Relaxed structures: Im-3m Na(110) on Fd-3m TiW(110) [bcc (110)]

9 cells of Na(110) on 4 of TiW(110), with [1-11] along [1-1-1]; the film is strained by +1.1% and +1.1% in the plane and −0.7% along its normal. The learned potential PET-MAD placed the film on the substrate, for up to three pairs of terminations. DFT then relaxed up to 6 Å on each side of the interface, with the rest of the substrate held and the rest of the film rigid, and the same atoms of each slab alone.

The interface (Na36Ti48W48), relaxed in r2SCAN+rVV10:
132
Lattice="8.9677 6.3411 0 -8.9677 6.3411 0 0 0 36" pbc="T T F"
Ti -2.241 3.147 6.557
Ti 2.243 3.147 6.557
Ti -4.483 4.777 6.559
Ti 0.001 4.777 6.559
Ti 4.485 4.777 6.559
Ti -2.241 9.488 6.557
Ti 2.243 9.488 6.557
Ti 0.001 11.118 6.559
W 0 1.574 6.742
W -6.725 6.344 6.737
W -2.241 6.344 6.737
W 2.243 6.344 6.737
W 6.727 6.344 6.737
W -4.484 7.915 6.742
W 0 7.915 6.742
W 4.484 7.915 6.742
Ti -2.242 1.586 8.84
Ti 2.241 1.586 8.84
W -4.485 3.178 8.8
W -0.001 3.178 8.8
W 4.483 3.178 8.8
W -2.242 4.745 8.8
W 2.242 4.745 8.8
Ti -4.485 6.337 8.841
Ti -0.001 6.337 8.841
Ti 4.483 6.337 8.841
Ti -2.242 7.927 8.84
Ti 2.241 7.927 8.84
W -0.001 9.519 8.8
W -2.242 11.087 8.8
W 2.242 11.087 8.8
Ti -0.001 12.678 8.841
W 0 1.585 11.061
Ti -2.242 3.171 11.061
Ti 2.242 3.171 11.061
Ti -4.484 4.756 11.061
Ti 0 4.756 11.061
Ti 4.484 4.756 11.061
W -6.726 6.341 11.061
W -2.242 6.341 11.061
W 2.242 6.341 11.061
W 6.726 6.341 11.061
W -4.484 7.926 11.061
W 0 7.926 11.061
W 4.484 7.926 11.061
Ti -2.242 9.512 11.061
Ti 2.242 9.512 11.061
Ti 0 11.097 11.061
Ti 0.005 0.007 13.319
W 0.003 3.169 13.285
W -6.726 4.761 13.298
W -2.243 4.763 13.289
W 2.241 4.76 13.285
Ti -4.484 6.354 13.325
Ti -0.001 6.358 13.32
Ti 4.483 6.35 13.305
Ti -6.723 7.912 13.321
Ti -2.241 7.916 13.325
Ti 2.238 7.922 13.32
Ti 6.728 7.92 13.305
W -4.481 9.507 13.289
W 0.002 9.508 13.299
W 4.479 9.514 13.288
W -2.236 11.097 13.287
W 0.009 1.579 15.545
Ti -2.243 3.165 15.511
Ti 2.248 3.168 15.52
Ti -4.491 4.78 15.536
Ti -0.002 4.762 15.52
Ti 4.488 4.766 15.512
W 6.733 6.34 15.529
W 2.236 6.351 15.546
W 4.479 7.931 15.53
Ti -2.232 9.49 15.536
Ti 2.235 9.504 15.548
Ti 0.01 11.108 15.548
W -2.242 6.349 15.567
W -6.721 6.352 15.573
W -4.481 7.922 15.567
W -0.002 7.918 15.574
W -4.487 3.212 17.625
W -0.014 3.179 17.63
W 4.486 3.24 17.627
W -2.24 4.692 17.627
W 2.259 4.751 17.632
W -2.236 11.059 17.624
Ti -2.259 1.604 17.727
Ti 4.509 6.329 17.73
W 0.016 9.555 17.676
W 2.229 11.058 17.676
Ti 2.265 1.702 17.807
Ti -0.017 6.228 17.807
Ti -8.958 6.335 17.821
Ti -4.496 6.277 17.848
Ti 2.237 7.936 17.821
Ti -2.226 7.993 17.848
Na 1.098 3.957 20.545
Na -2.678 5.448 20.634
Na -4.056 8.821 20.634
Na 3.288 9.63 20.571
Na -1.059 10.984 20.571
Na -1.804 1.966 20.708
Na 3.988 5.942 20.703
Na -6.916 6.512 20.685
Na 0.182 7.763 20.685
Na -4.837 6.077 23.647
Na -1.899 8.211 23.647
Na 1.115 10.315 23.634
Na 0.115 1.141 23.662
Na 3.074 3.257 23.675
Na -0.848 4.688 23.678
Na 6.083 5.387 23.669
Na 2.111 6.805 23.666
Na 5.108 8.901 23.675
Na -1.875 1.86 26.62
Na 1.114 3.974 26.62
Na -2.872 5.383 26.62
Na 4.103 6.088 26.62
Na -6.857 6.792 26.62
Na 0.117 7.497 26.62
Na -3.868 8.906 26.62
Na 3.107 9.611 26.62
Na -0.879 11.02 26.62
Na 0.118 1.16 29.554
Na 3.107 3.273 29.554
Na -0.879 4.683 29.554
Na 6.096 5.387 29.554
Na -4.864 6.092 29.554
Na 2.111 6.796 29.554
Na -1.875 8.205 29.554
Na 5.1 8.91 29.554
Na 1.114 10.319 29.554

The strained slab of Im-3m Na(110) alone (Na36), relaxed in r2SCAN+rVV10:
36
Lattice="8.9677 6.3411 0 -8.9677 6.3411 0 0 0 22.4" pbc="T T F"
Na -1.863 1.869 6.833
Na 1.123 3.978 6.836
Na -2.867 5.381 6.837
Na 4.112 6.094 6.829
Na -6.848 6.794 6.828
Na 0.12 7.492 6.822
Na -3.853 8.909 6.844
Na -0.879 11.012 6.83
Na 3.111 9.607 6.865
Na 0.119 1.158 9.714
Na 3.112 3.271 9.715
Na -0.886 4.677 9.718
Na 6.095 5.392 9.714
Na -4.865 6.09 9.711
Na 2.106 6.79 9.709
Na -1.882 8.203 9.707
Na 5.108 8.905 9.721
Na 1.109 10.312 9.714
Na -1.873 1.861 12.645
Na 1.117 3.974 12.645
Na -2.869 5.384 12.645
Na 4.106 6.088 12.645
Na -6.855 6.793 12.645
Na 0.12 7.497 12.645
Na -3.866 8.906 12.645
Na 3.109 9.611 12.645
Na -0.876 11.02 12.645
Na 0.12 1.16 15.578
Na 3.109 3.274 15.578
Na -0.876 4.683 15.578
Na 6.099 5.388 15.578
Na -4.862 6.092 15.578
Na 2.113 6.797 15.578
Na -1.873 8.206 15.578
Na 5.102 8.91 15.578
Na 1.117 10.32 15.578
